Relaxed point defects in Mg2GeSiN4 (Pmn21)

Each is one defect in a periodic cell, named by the atoms that it adds and removes. Nearby atoms may have rearranged, and its site needn't be the most stable one. Unless it was free, the lattice is the bulk crystal's, which may come from another functional.

One interstitial Na atom (Ge20Mg40N80NaSi20, charge +1), relaxed in r2SCAN:
161
Lattice="12.274 0 0 0 -11.4028 -5.0826 6.137 5.7014 -10.1653" pbc="T T T"
Si 9.205 -3.759 -12.751
Si 15.343 -3.745 -12.75
Mg 7.679 -6.664 -12.688
Mg 10.734 -6.664 -12.687
Mg 13.808 -6.66 -12.716
Mg 16.878 -6.66 -12.715
Ge 6.139 -3.711 -12.748
Ge 12.271 -3.711 -12.749
Mg 7.678 -0.978 -12.71
Mg 10.733 -0.978 -12.71
Mg 13.809 -0.952 -12.688
Mg 16.876 -0.952 -12.688
N 7.739 -4.641 -12.259
N 10.671 -4.641 -12.259
N 13.879 -4.638 -12.273
N 16.805 -4.638 -12.273
N 9.206 -2.161 -12.076
N 15.343 -2.146 -12.072
N 6.135 -2.045 -11.945
N 12.276 -2.045 -11.945
Ge 9.205 -7.69 -10.207
Ge 15.342 -7.689 -10.212
Si 6.126 -7.642 -10.211
Si 12.285 -7.642 -10.211
Mg 4.602 -4.736 -10.169
Mg 7.664 -4.741 -10.166
Mg 10.745 -4.741 -10.166
Mg 13.807 -4.736 -10.169
Si 6.137 -1.955 -10.213
Ge 9.205 -2.001 -10.214
Si 12.273 -1.955 -10.213
Ge 15.342 -1.991 -10.207
Mg 7.669 0.946 -10.165
Mg 10.741 0.946 -10.165
Mg 13.808 0.957 -10.16
Mg 16.876 0.957 -10.16
Si 6.175 3.728 -10.181
Ge 9.206 3.702 -10.205
Si 12.236 3.727 -10.181
Ge 15.343 3.711 -10.213
N 13.722 4.633 -9.757
N 16.963 4.632 -9.756
N 4.668 -6.759 -9.72
N 7.6 -6.771 -9.718
N 10.811 -6.772 -9.718
N 13.743 -6.759 -9.719
N 4.674 -1.066 -9.72
N 7.602 -1.075 -9.722
N 10.808 -1.076 -9.723
N 13.736 -1.066 -9.72
N 7.614 4.633 -9.693
N 10.797 4.633 -9.693
N 6.134 -3.553 -9.531
N 12.276 -3.553 -9.531
N 6.136 2.133 -9.521
N 12.274 2.133 -9.52
N 9.205 -3.669 -9.409
N 15.342 -3.658 -9.403
N 9.205 2.034 -9.413
N 15.342 2.05 -9.408
Si 3.069 -9.452 -7.666
Ge 6.132 -9.406 -7.661
Ge 12.281 -9.406 -7.661
Si 3.068 -3.751 -7.671
Si 9.205 -3.761 -7.682
Ge 6.132 -3.705 -7.667
Ge 12.278 -3.705 -7.667
Si 9.206 1.948 -7.687
Ge 6.124 1.991 -7.668
Ge 12.288 1.991 -7.667
Si 15.343 1.959 -7.67
Si 9.207 -9.337 -7.613
Mg 4.597 -6.66 -7.619
Mg 13.814 -6.66 -7.62
Mg 7.657 -6.634 -7.625
Mg 10.755 -6.634 -7.625
Mg 4.6 -0.961 -7.622
Mg 7.669 -0.967 -7.64
Mg 10.741 -0.966 -7.641
Mg 13.811 -0.961 -7.622
N 4.532 -4.634 -7.177
N 7.738 -4.627 -7.176
N 10.671 -4.627 -7.176
N 13.877 -4.634 -7.177
N 4.525 1.066 -7.173
N 7.737 1.062 -7.206
N 10.674 1.062 -7.206
N 13.886 1.066 -7.173
N 3.069 -7.854 -6.991
N 9.206 -7.772 -6.964
N 9.205 -2.152 -7.011
N 3.068 -2.149 -6.993
N 9.206 3.537 -6.984
N 15.343 3.561 -6.998
N 6.141 -7.741 -6.861
N 12.27 -7.741 -6.861
N 6.14 -2.038 -6.854
N 12.27 -2.038 -6.855
N 6.134 3.657 -6.861
N 12.278 3.657 -6.861
Ge 9.205 -2.051 -5.166
Mg 7.594 1.017 -5.17
Mg 10.817 1.018 -5.171
Mg 1.533 -10.447 -5.07
Mg 4.604 -10.447 -5.07
Mg 7.67 -10.425 -5.056
Mg 10.741 -10.425 -5.057
Ge 3.068 -7.7 -5.126
Si 6.133 -7.653 -5.125
Ge 9.205 -7.658 -5.09
Si 12.277 -7.653 -5.125
Mg 1.535 -4.746 -5.082
Mg 4.6 -4.746 -5.082
Mg 7.656 -4.747 -5.083
Mg 10.754 -4.748 -5.083
Ge 3.068 -2 -5.129
Si 6.128 -1.951 -5.122
Si 12.282 -1.951 -5.122
Mg 4.591 0.961 -5.074
Mg 13.82 0.961 -5.075
N 1.466 -6.771 -4.641
N 4.67 -6.771 -4.641
N 7.591 -6.76 -4.62
N 10.82 -6.76 -4.62
N 4.667 -1.065 -4.633
N 7.591 -1.065 -4.606
N 10.82 -1.065 -4.607
N 13.743 -1.065 -4.633
N 6.133 -9.252 -4.448
N 12.277 -9.252 -4.447
N 6.133 -3.553 -4.446
N 12.277 -3.553 -4.446
N 6.119 2.162 -4.442
N 12.293 2.162 -4.442
N 3.069 -9.365 -4.318
N 9.206 -9.34 -4.32
N 3.068 -3.663 -4.319
N 9.205 -3.683 -4.33
N 3.069 2.049 -4.315
N 9.206 2.036 -4.302
Na 9.206 -0.075 -3.539
Si 3.069 -3.766 -2.586
Ge 6.116 -3.743 -2.586
Si 9.205 -3.733 -2.595
Ge 12.294 -3.743 -2.586
Mg 1.572 -0.97 -2.545
Mg 4.566 -0.969 -2.546
Mg 7.507 -1.013 -2.343
Mg 10.906 -1.014 -2.347
N 1.613 -4.665 -2.098
N 4.524 -4.665 -2.098
N 7.747 -4.616 -2.09
N 10.663 -4.616 -2.09
N 1.603 1.058 -2.091
N 4.535 1.058 -2.092
N 7.759 1.084 -2.082
N 10.654 1.084 -2.083
N 3.069 -2.168 -1.901
N 9.206 -2.097 -1.939
N 6.035 -2.105 -1.738
N 12.377 -2.105 -1.738

One interstitial F atom (FGe20Mg40N80Si20, charge -1), relaxed in r2SCAN:
161
Lattice="12.274 0 0 0 -11.4028 -5.0826 6.137 5.7014 -10.1653" pbc="T T T"
Mg 7.67 -6.648 -12.711
Mg 10.741 -6.648 -12.712
Mg 13.819 -6.638 -12.713
Mg 16.865 -6.637 -12.713
Ge 6.139 -3.698 -12.74
Si 9.206 -3.742 -12.745
Ge 12.272 -3.698 -12.74
Si 15.343 -3.736 -12.742
Mg 7.679 -0.953 -12.69
Mg 10.733 -0.953 -12.691
Mg 13.807 -0.953 -12.695
Mg 16.878 -0.953 -12.695
N 7.741 -4.626 -12.258
N 10.671 -4.626 -12.258
N 13.879 -4.62 -12.25
N 16.805 -4.62 -12.249
N 9.206 -2.146 -12.058
N 15.343 -2.136 -12.065
N 6.141 -2.033 -11.929
N 12.27 -2.033 -11.929
Si 6.138 -7.654 -10.223
Ge 9.205 -7.683 -10.21
Si 12.272 -7.654 -10.223
Ge 15.342 -7.694 -10.213
Mg 4.606 -4.745 -10.152
Mg 7.661 -4.743 -10.163
Mg 10.748 -4.743 -10.163
Mg 13.804 -4.744 -10.152
Ge 9.205 -2.001 -10.182
Ge 15.342 -1.988 -10.198
Si 6.143 -1.947 -10.191
Si 12.267 -1.947 -10.191
Mg 13.815 0.965 -10.165
Mg 16.869 0.965 -10.164
Ge 9.205 3.732 -10.23
Ge 15.343 3.718 -10.211
Si 6.135 3.768 -10.229
Si 12.277 3.768 -10.229
Mg 7.659 0.966 -10.123
Mg 10.752 0.966 -10.122
N 4.672 -6.775 -9.713
N 7.593 -6.762 -9.726
N 10.817 -6.762 -9.726
N 13.738 -6.774 -9.713
N 4.673 -1.062 -9.708
N 7.606 -1.072 -9.687
N 10.804 -1.072 -9.687
N 13.736 -1.062 -9.708
N 7.598 4.652 -9.727
N 10.813 4.652 -9.728
N 13.741 4.655 -9.727
N 16.945 4.655 -9.728
N 6.105 2.175 -9.567
N 12.304 2.175 -9.567
N 6.134 -3.553 -9.526
N 12.275 -3.553 -9.526
N 9.205 -3.687 -9.408
N 15.342 -3.66 -9.403
N 9.205 2.074 -9.436
N 15.342 2.056 -9.4
Si 3.07 -9.455 -7.681
Ge 6.149 -9.417 -7.686
Si 9.207 -9.437 -7.667
Ge 12.265 -9.417 -7.687
Si 3.068 -3.753 -7.669
Si 9.205 -3.802 -7.672
Ge 6.147 -3.709 -7.66
Ge 12.262 -3.709 -7.66
Ge 6.104 2.039 -7.704
Si 9.206 1.989 -7.704
Ge 12.307 2.039 -7.704
Si 15.342 1.957 -7.669
Mg 4.602 -6.665 -7.622
Mg 7.668 -6.681 -7.63
Mg 10.743 -6.681 -7.631
Mg 13.81 -6.665 -7.622
Mg 4.614 -0.956 -7.607
Mg 13.797 -0.957 -7.607
Mg 7.722 -0.935 -7.546
Mg 10.688 -0.936 -7.546
N 7.676 1.148 -7.284
N 10.735 1.147 -7.284
N 7.73 -4.675 -7.185
N 10.679 -4.676 -7.185
N 4.533 -4.638 -7.183
N 13.877 -4.638 -7.183
N 4.529 1.08 -7.185
N 13.882 1.079 -7.185
N 3.069 -7.856 -6.993
N 9.206 -7.841 -6.972
N 3.069 -2.151 -6.997
N 9.205 -2.245 -6.982
N 9.205 3.58 -6.995
N 15.342 3.565 -6.998
N 6.134 -7.754 -6.862
N 12.278 -7.754 -6.863
N 6.12 3.696 -6.873
N 12.291 3.696 -6.873
N 6.147 -2.047 -6.846
N 12.264 -2.048 -6.846
F 9.205 -0.053 -5.956
Mg 1.529 -10.434 -5.09
Mg 4.609 -10.434 -5.09
Mg 7.672 -10.427 -5.079
Mg 10.74 -10.427 -5.08
Ge 3.068 -7.699 -5.127
Si 6.137 -7.654 -5.129
Ge 9.206 -7.682 -5.114
Si 12.274 -7.655 -5.129
Mg 1.542 -4.76 -5.086
Mg 4.595 -4.76 -5.086
Mg 7.669 -4.74 -5.082
Mg 10.742 -4.74 -5.082
Ge 3.068 -2.008 -5.128
Si 6.123 -1.981 -5.103
Ge 9.205 -1.972 -5.115
Si 12.288 -1.981 -5.103
Mg 7.72 0.921 -5.132
Mg 10.691 0.92 -5.131
Mg 4.618 0.954 -5.09
Mg 13.793 0.954 -5.09
N 1.467 -6.778 -4.629
N 4.67 -6.777 -4.63
N 7.595 -6.769 -4.624
N 10.816 -6.769 -4.624
N 4.655 -1.079 -4.647
N 7.53 -1.132 -4.551
N 10.88 -1.133 -4.552
N 13.755 -1.079 -4.647
N 6.159 2.14 -4.471
N 12.252 2.14 -4.471
N 6.136 -9.25 -4.441
N 12.275 -9.251 -4.441
N 6.112 -3.593 -4.446
N 12.298 -3.593 -4.446
N 3.069 -9.363 -4.317
N 9.206 -9.35 -4.309
N 3.068 -3.677 -4.315
N 9.205 -3.669 -4.314
N 3.068 2.037 -4.332
N 9.205 2.085 -4.298
Si 3.069 -3.754 -2.578
Si 9.206 -3.75 -2.59
Ge 6.132 -3.714 -2.58
Ge 12.279 -3.714 -2.58
Mg 1.537 -0.959 -2.561
Mg 4.602 -0.959 -2.56
Mg 7.671 -0.96 -2.518
Mg 10.742 -0.959 -2.519
N 1.606 -4.634 -2.07
N 4.53 -4.634 -2.07
N 7.741 -4.634 -2.088
N 10.67 -4.634 -2.088
N 1.602 1.066 -2.107
N 4.537 1.067 -2.108
N 7.748 1.074 -2.084
N 10.665 1.074 -2.085
N 9.206 -2.152 -1.901
N 3.069 -2.14 -1.925
N 6.127 -2.038 -1.788
N 12.286 -2.037 -1.788

One interstitial F atom (FGe20Mg40N80Si20, charge +1), relaxed in r2SCAN:
161
Lattice="12.274 0 0 0 -11.4028 -5.0826 6.137 5.7014 -10.1653" pbc="T T T"
Si 9.205 -3.755 -12.761
Ge 6.141 -3.712 -12.758
Mg 7.677 -6.67 -12.71
Mg 10.736 -6.665 -12.689
Mg 13.814 -6.674 -12.722
Mg 16.882 -6.661 -12.682
Ge 12.258 -3.701 -12.735
Si 15.359 -3.74 -12.74
Mg 7.675 -0.963 -12.709
Mg 10.734 -0.966 -12.702
Mg 13.813 -0.964 -12.703
Mg 16.878 -0.967 -12.705
N 7.742 -4.644 -12.277
N 10.667 -4.64 -12.262
N 13.88 -4.641 -12.294
N 16.812 -4.636 -12.256
N 9.204 -2.156 -12.079
N 15.343 -2.145 -12.06
N 6.141 -2.047 -11.948
N 12.277 -2.037 -11.938
Si 6.138 -7.655 -10.204
Ge 9.208 -7.69 -10.201
Si 12.281 -7.657 -10.216
Ge 15.341 -7.699 -10.212
Mg 4.602 -4.751 -10.172
Mg 7.673 -4.76 -10.197
Mg 10.755 -4.753 -10.177
Mg 13.81 -4.747 -10.18
Si 6.143 -1.962 -10.219
Ge 9.208 -2.006 -10.217
Si 12.279 -1.955 -10.209
Ge 15.343 -1.994 -10.202
Mg 13.805 0.949 -10.166
Mg 16.886 0.943 -10.178
Mg 7.67 0.955 -10.163
Mg 10.74 0.95 -10.169
Si 6.144 3.749 -10.219
Ge 9.202 3.71 -10.218
Si 12.233 3.71 -10.184
Ge 15.401 3.661 -10.164
N 13.745 4.629 -9.79
N 4.669 -6.773 -9.724
N 7.601 -6.769 -9.716
N 10.819 -6.772 -9.727
N 13.742 -6.77 -9.723
N 4.681 -1.076 -9.72
N 7.605 -1.078 -9.722
N 10.811 -1.073 -9.73
N 13.74 -1.068 -9.712
N 7.603 4.631 -9.725
N 10.805 4.627 -9.7
N 16.961 4.631 -9.695
N 6.143 -3.573 -9.558
N 12.281 -3.559 -9.537
N 6.13 2.146 -9.549
N 12.277 2.125 -9.51
N 9.209 -3.688 -9.439
N 15.344 -3.665 -9.406
N 9.213 2.043 -9.419
N 15.347 2.003 -9.383
Si 3.074 -9.455 -7.669
Ge 12.278 -9.412 -7.665
Si 3.071 -3.756 -7.676
Ge 6.149 -3.769 -7.711
Si 9.22 -3.789 -7.717
Ge 12.281 -3.717 -7.674
Mg 10.761 -0.951 -7.653
Ge 6.131 2.002 -7.686
Si 9.21 1.961 -7.688
Ge 6.147 -9.393 -7.634
Si 9.213 -9.423 -7.635
Mg 4.594 -6.667 -7.63
Mg 7.68 -6.667 -7.624
Mg 10.759 -6.66 -7.634
Mg 13.818 -6.666 -7.624
Mg 7.687 -0.95 -7.637
Mg 13.814 -0.964 -7.621
Mg 4.591 -0.946 -7.643
Si 15.347 1.932 -7.649
Ge 12.275 1.974 -7.646
N 4.538 -4.641 -7.18
N 7.753 -4.643 -7.182
N 10.679 -4.644 -7.183
N 13.885 -4.637 -7.177
N 4.546 1.061 -7.163
N 7.74 1.082 -7.228
N 10.66 1.062 -7.173
N 13.882 1.054 -7.16
N 9.241 -2.178 -7.073
N 7.754 -10.209 -6.993
N 3.072 -7.856 -6.991
N 9.23 -7.816 -6.985
N 3.078 -2.152 -6.993
N 9.208 3.548 -6.984
N 15.343 3.543 -6.998
N 6.13 -7.718 -6.854
N 12.283 -7.746 -6.862
N 6.123 -2.085 -6.904
N 12.277 -2.048 -6.866
N 6.142 3.652 -6.855
N 12.283 3.651 -6.869
Si 5.989 -2.051 -5.19
Ge 9.305 -2.085 -5.23
N 7.558 -1.184 -5.206
Mg 7.671 1.037 -5.162
Mg 1.533 -10.445 -5.083
Mg 4.607 -10.447 -5.076
Mg 10.746 -10.445 -5.077
Ge 3.068 -7.699 -5.126
Ge 9.215 -7.675 -5.123
Si 12.28 -7.657 -5.129
Si 6.133 -7.641 -5.122
Mg 1.519 -4.751 -5.081
Mg 4.577 -4.77 -5.08
Mg 7.656 -4.754 -5.086
Mg 10.746 -4.764 -5.08
Ge 3.027 -2.004 -5.13
Si 12.279 -1.959 -5.136
Mg 4.616 0.962 -5.068
Mg 10.727 0.969 -5.072
Mg 13.805 0.962 -5.067
Mg 7.672 -10.377 -4.92
N 10.793 -1.075 -4.658
N 1.467 -6.771 -4.638
N 4.666 -6.769 -4.63
N 7.603 -6.764 -4.63
N 10.822 -6.766 -4.631
N 4.651 -1.085 -4.649
N 13.722 -1.063 -4.63
N 12.278 -9.258 -4.455
N 12.261 -3.553 -4.453
N 6.109 -9.231 -4.427
N 6.114 -3.578 -4.445
N 6.146 2.149 -4.426
N 12.269 2.146 -4.45
N 3.069 -9.367 -4.327
N 9.245 -9.329 -4.299
N 3.056 -3.664 -4.325
N 9.191 -3.666 -4.325
N 3.075 2.038 -4.321
N 9.191 2.05 -4.295
F 7.711 -0.317 -3.718
Si 3.059 -3.751 -2.588
Ge 6.124 -3.722 -2.575
Si 9.2 -3.749 -2.58
Ge 12.267 -3.708 -2.585
Mg 10.711 -0.963 -2.555
Mg 1.529 -0.961 -2.53
Mg 4.605 -0.964 -2.545
N 1.595 -4.635 -2.098
N 4.52 -4.642 -2.098
N 7.734 -4.634 -2.105
N 10.661 -4.641 -2.105
N 1.609 1.062 -2.1
N 4.543 1.061 -2.095
N 10.67 1.064 -2.092
N 9.221 -2.171 -1.868
N 3.066 -2.147 -1.917
Mg 7.685 -0.884 -1.912
N 6.097 -2.073 -1.754
N 12.259 -2.036 -1.787

One interstitial Be atom (BeGe8Mg16N32Si8), loosely relaxed in r2SCAN:
65
Lattice="6.137 5.7014 -5.0826 6.137 -5.7014 -5.0826 -6.137 5.7014 -5.0826" pbc="T T T"
Mg 4.674 4.715 -12.807
N 4.539 6.726 -12.292
N 3.149 3.537 -12.211
N 6.174 3.634 -11.967
Ge 3.29 4.292 -10.438
Mg 1.56 0.852 -10.258
Mg 7.677 0.933 -10.151
Mg 10.777 0.93 -10.169
Mg 4.537 1.057 -10.169
Si 6.236 3.722 -10.228
Mg 4.601 6.642 -10.164
Mg 1.594 6.488 -10.134
N 6.151 2.115 -9.564
N 4.984 4.689 -9.645
N 0.033 7.793 -9.565
N 0.085 2.169 -9.539
N 9.238 1.996 -9.42
N 2.931 2.247 -9.419
Be 1.54 3.048 -9.358
N 1.026 4.583 -9.42
N 3.073 7.73 -9.409
Mg 1.555 -0.975 -7.65
Mg 4.579 -0.948 -7.674
Si 9.196 1.916 -7.68
Si 3.069 1.987 -7.665
Ge 6.155 1.979 -7.701
Mg -1.535 4.724 -7.656
Si 3.08 7.642 -7.685
Ge 0.021 7.67 -7.695
Mg 7.703 -0.99 -7.637
Ge -0.028 1.961 -7.607
Mg 4.628 4.733 -7.621
Mg 1.476 4.788 -7.442
N 7.728 1.035 -7.196
N 1.605 1.063 -7.196
N 4.52 1.08 -7.25
N -1.586 6.745 -7.194
N 1.626 6.785 -7.153
N 4.549 6.773 -7.162
N 3.078 -2.163 -7.038
N -3.065 3.518 -7.011
N 3.057 3.575 -6.985
N 6.108 -2.019 -6.859
N 6.158 3.627 -6.88
N -0.051 3.615 -6.82
Ge 3.014 -2.05 -5.181
Si 6.162 3.693 -5.156
Si 5.89 -1.876 -5.15
Mg 1.518 0.921 -5.074
Mg 4.607 0.951 -5.13
Ge -3.064 3.674 -5.148
Si -0.028 3.749 -5.105
Ge 3.075 3.687 -5.12
N 1.528 -1.107 -4.665
N 4.479 -1.058 -4.67
N -4.665 4.598 -4.656
N 1.461 4.619 -4.661
N 4.705 4.605 -4.691
N -1.493 4.665 -4.658
N 3.072 2.004 -4.371
N -0.006 2.152 -4.438
Mg 1.543 -0.993 -2.593
Si 3.105 1.931 -2.632
Ge 0 1.992 -2.586
N 1.616 1.056 -2.137

One interstitial Be atom (BeGe8Mg16N32Si8, charge +1, atomic moments summing to 0.7 μB), loosely relaxed in r2SCAN:
65
Lattice="6.137 5.7014 -5.0826 6.137 -5.7014 -5.0826 -6.137 5.7014 -5.0826" pbc="T T T"
Mg 4.63 4.735 -12.765
N 4.515 6.74 -12.256
N 3.091 3.561 -12.155
N 6.136 3.659 -11.937
Mg 1.539 0.839 -10.254
Ge 3.245 4.056 -10.349
Si 6.207 3.744 -10.203
Mg 4.548 1.027 -10.144
Mg 7.665 0.969 -10.14
Mg 10.758 0.954 -10.145
Mg 1.548 6.577 -10.12
Mg 4.588 6.651 -10.14
N 4.887 4.686 -9.626
N 6.128 2.139 -9.533
N 0.077 2.187 -9.509
N 1.225 4.549 -9.525
N -0.001 7.814 -9.531
N 9.225 2.028 -9.393
N 2.936 2.234 -9.41
N 3.059 7.732 -9.387
Be 1.507 2.97 -9.253
Mg 4.562 -0.943 -7.662
Si 9.181 1.936 -7.657
Ge 6.143 1.993 -7.671
Ge -0.011 7.695 -7.662
Si 3.063 7.66 -7.657
Mg 1.531 -0.961 -7.618
Mg 7.669 -0.963 -7.65
Ge -0.058 1.969 -7.57
Si 3.075 1.986 -7.628
Mg -1.571 4.748 -7.61
Mg 4.617 4.756 -7.574
Mg 1.488 4.815 -7.438
N 7.721 1.045 -7.163
N 1.595 1.086 -7.187
N 4.514 1.082 -7.221
N -1.619 6.773 -7.162
N 1.597 6.805 -7.145
N 4.533 6.791 -7.141
N 3.063 -2.142 -7.002
N -3.086 3.533 -6.985
N 3.048 3.581 -6.978
N 6.1 -2.011 -6.868
N 6.141 3.639 -6.85
N -0.048 3.649 -6.836
Si 5.94 -1.873 -5.169
Ge 3.025 -2.014 -5.144
Mg 1.51 0.95 -5.059
Mg 4.582 0.973 -5.101
Ge -3.083 3.683 -5.125
Ge 3.059 3.711 -5.108
Si 6.139 3.714 -5.126
Si -0.036 3.767 -5.107
N 1.447 4.645 -4.661
N 4.681 4.627 -4.661
N 1.504 -1.077 -4.641
N 4.548 -1.043 -4.635
N -4.68 4.602 -4.623
N -1.505 4.665 -4.649
N -0.021 2.166 -4.444
N 3.053 2.037 -4.339
Mg 1.524 -0.982 -2.566
Si 3.069 1.943 -2.606
Ge -0.021 2.001 -2.588
N 1.589 1.069 -2.122

One interstitial Be atom (BeGe20Mg40N80Si20, charge +2), loosely relaxed in r2SCAN:
161
Lattice="12.274 0 0 0 -11.4028 -5.0826 6.137 5.7014 -10.1653" pbc="T T T"
Si 9.202 -3.762 -12.76
Ge 6.138 -3.721 -12.757
Mg 7.672 -6.675 -12.699
Mg 10.73 -6.671 -12.697
Mg 13.809 -6.666 -12.702
Mg 16.879 -6.671 -12.696
Si 15.345 -3.763 -12.748
Ge 12.271 -3.727 -12.747
Mg 7.672 -0.974 -12.71
Mg 10.736 -0.995 -12.702
Mg 13.813 -0.988 -12.69
Mg 16.875 -0.986 -12.703
N 7.74 -4.647 -12.271
N 10.665 -4.646 -12.266
N 13.878 -4.647 -12.266
N 16.809 -4.646 -12.265
N 9.201 -2.162 -12.08
N 15.345 -2.162 -12.068
N 6.138 -2.054 -11.952
N 12.275 -2.06 -11.943
Si 6.136 -7.663 -10.212
Ge 9.205 -7.7 -10.21
Ge 15.338 -7.688 -10.209
Si 12.276 -7.649 -10.21
Mg 4.604 -4.751 -10.176
Mg 7.669 -4.752 -10.183
Mg 10.745 -4.751 -10.177
Mg 13.807 -4.745 -10.165
Si 6.136 -1.957 -10.227
Ge 9.206 -2.002 -10.224
Si 12.277 -1.967 -10.214
Ge 15.344 -2.007 -10.208
Mg 16.887 0.95 -10.15
Mg 7.663 0.955 -10.176
Si 6.143 3.736 -10.198
Ge 9.194 3.694 -10.193
Si 12.258 3.744 -10.187
Ge 15.353 3.702 -10.176
Mg 10.723 0.944 -10.128
Mg 13.805 0.94 -10.121
N 4.676 -6.773 -9.719
N 7.6 -6.776 -9.729
N 10.806 -6.771 -9.718
N 13.737 -6.763 -9.719
N 4.674 -1.071 -9.733
N 7.602 -1.071 -9.74
N 10.812 -1.077 -9.738
N 13.739 -1.08 -9.719
N 7.598 4.632 -9.717
N 10.799 4.626 -9.716
N 13.736 4.634 -9.745
N 16.951 4.628 -9.718
N 6.139 -3.557 -9.544
N 12.271 -3.563 -9.522
N 6.139 2.134 -9.523
N 12.269 2.138 -9.533
N 9.206 -3.668 -9.415
N 15.349 -3.67 -9.395
N 9.189 2.025 -9.39
N 15.344 2.03 -9.402
Si 3.066 -9.444 -7.663
Ge 6.125 -9.399 -7.657
Si 9.212 -9.441 -7.662
Ge 12.277 -9.404 -7.658
Mg 7.673 -6.68 -7.657
Si 3.068 -3.751 -7.665
Si 9.213 -3.76 -7.696
Ge 6.13 -3.712 -7.694
Ge 12.279 -3.711 -7.661
Mg 4.58 -0.951 -7.658
Mg 7.671 -0.954 -7.678
Mg 10.773 -0.949 -7.676
Si 9.2 1.935 -7.656
Si 15.342 1.947 -7.663
Ge 6.139 1.976 -7.656
Ge 12.275 1.989 -7.66
Mg 4.599 -6.656 -7.623
Mg 10.739 -6.654 -7.623
Mg 13.811 -6.658 -7.621
Mg 13.814 -0.966 -7.627
N 4.546 -4.62 -7.15
N 7.739 -4.628 -7.196
N 13.881 -4.63 -7.16
N 4.528 1.056 -7.177
N 10.673 1.053 -7.18
N 13.877 1.056 -7.182
N 10.659 -4.62 -7.148
N 7.74 1.036 -7.14
N 3.071 -7.842 -6.988
N 9.208 -7.839 -6.992
N 3.072 -2.147 -6.988
N 9.222 -2.129 -7.039
N 9.203 3.535 -6.987
N 15.34 3.547 -6.993
N 6.136 -7.732 -6.858
N 12.272 -7.734 -6.86
N 6.131 -2.025 -6.884
N 12.274 -2.039 -6.855
N 6.136 3.641 -6.86
N 12.273 3.654 -6.863
Mg 7.663 -4.899 -5.182
Si 6.023 -1.893 -5.196
Ge 9.379 -1.915 -5.234
Mg 1.53 -10.439 -5.074
Mg 4.596 -10.447 -5.073
Mg 7.668 -10.426 -5.052
Mg 10.748 -10.445 -5.072
Ge 3.065 -7.689 -5.125
Si 6.132 -7.673 -5.125
Ge 9.216 -7.715 -5.128
Si 12.274 -7.648 -5.128
Mg 4.621 -4.752 -5.063
Mg 1.531 -4.745 -5.068
Mg 10.721 -4.747 -5.056
Ge 3.043 -1.993 -5.132
Si 12.318 -1.948 -5.13
Mg 4.59 0.987 -5.083
Mg 10.757 0.996 -5.085
Mg 13.807 0.971 -5.076
Mg 7.669 0.94 -5.038
N 1.462 -6.763 -4.635
N 4.683 -6.766 -4.63
N 7.606 -6.811 -4.615
N 10.8 -6.761 -4.632
N 13.75 -1.062 -4.615
N 4.641 -1.05 -4.627
N 10.87 -1.033 -4.613
N 12.271 -9.248 -4.452
N 7.62 -1.224 -4.544
N 6.126 -9.265 -4.445
N 6.237 -3.507 -4.407
N 12.245 -3.545 -4.447
N 6.14 2.136 -4.441
N 12.28 2.157 -4.441
N 3.067 -9.356 -4.324
N 9.213 -9.369 -4.314
N 3.097 -3.655 -4.319
N 9.082 -3.586 -4.3
N 9.204 2.033 -4.313
N 3.064 2.051 -4.314
Be 7.667 -2.813 -4.077
Si 3.05 -3.744 -2.584
Ge 12.285 -3.701 -2.582
Ge 6.077 -3.752 -2.458
Si 9.233 -3.768 -2.499
Mg 1.538 -0.951 -2.51
Mg 4.584 -0.95 -2.516
Mg 10.746 -0.945 -2.503
Mg 7.675 -0.893 -2.345
N 4.501 -4.665 -2.08
N 1.599 -4.64 -2.11
N 7.737 -4.637 -2.085
N 10.677 -4.647 -2.11
N 1.604 1.072 -2.089
N 4.531 1.068 -2.091
N 7.738 1.096 -2.08
N 10.668 1.072 -2.087
N 3.068 -2.157 -1.898
N 9.204 -2.156 -1.896
N 6.123 -2.052 -1.769
N 12.271 -2.048 -1.77

One interstitial Li atom (Ge8LiMg16N32Si8, charge -1), loosely relaxed in r2SCAN:
65
Lattice="6.137 5.7014 -5.0826 6.137 -5.7014 -5.0826 -6.137 5.7014 -5.0826" pbc="T T T"
Mg 4.599 4.761 -12.722
N 4.181 6.68 -12.161
N 3.057 3.556 -12.083
N 6.12 3.651 -11.968
Mg 1.52 0.919 -10.16
Mg 4.613 0.94 -10.177
Mg 7.662 0.981 -10.173
Mg 10.725 0.971 -10.19
Ge 3.103 3.711 -10.229
Si 6.139 3.76 -10.243
Mg 1.51 6.626 -10.192
Mg 4.569 6.646 -10.148
N 4.681 4.629 -9.719
N -0.017 2.14 -9.589
N 6.138 2.165 -9.591
N 1.455 4.572 -9.647
N -0.019 7.841 -9.558
N 3.076 2.039 -9.38
N 9.184 2.058 -9.413
N 3.033 7.731 -9.408
Li 1.439 2.854 -8.489
Mg 7.664 -0.944 -7.691
Si 9.099 1.964 -7.675
Ge 6.222 2.066 -7.726
Ge -0.02 7.697 -7.692
Si 3.052 7.654 -7.681
Mg 1.515 -0.907 -7.616
Mg 4.544 -0.921 -7.636
Ge -0.194 1.527 -7.605
Si 3.317 1.856 -7.618
Mg -1.502 4.65 -7.646
Mg 4.613 4.751 -7.638
Mg 1.525 4.806 -7.435
N 4.798 1.079 -7.22
N 7.68 1.073 -7.209
N -1.605 6.738 -7.188
N 1.587 6.789 -7.175
N 4.522 6.768 -7.204
N 3.055 -2.173 -7.01
N 2.221 0.817 -6.988
N 3.104 3.523 -7.036
N -3.104 3.57 -7.012
N 6.125 -2.016 -6.902
N 0.026 3.464 -6.925
N 6.157 3.714 -6.877
Ge 3.038 -1.98 -5.16
Si 6.088 -1.959 -5.164
Mg 4.565 0.955 -5.15
Si -0.009 3.68 -5.198
Ge 3.084 3.684 -5.158
Mg 1.572 0.948 -5.129
Ge -3.087 3.689 -5.145
Si 6.14 3.753 -5.141
N 4.645 -1.061 -4.668
N -1.463 4.597 -4.685
N 1.458 4.626 -4.742
N 4.664 4.636 -4.663
N 1.443 -1.074 -4.626
N -4.671 4.615 -4.636
N 0.005 2.112 -4.456
N 3.077 2.059 -4.296
Mg 1.544 -0.913 -2.556
Si 3.07 1.947 -2.579
Ge -0.002 2.002 -2.592
N 1.601 1.085 -2.084
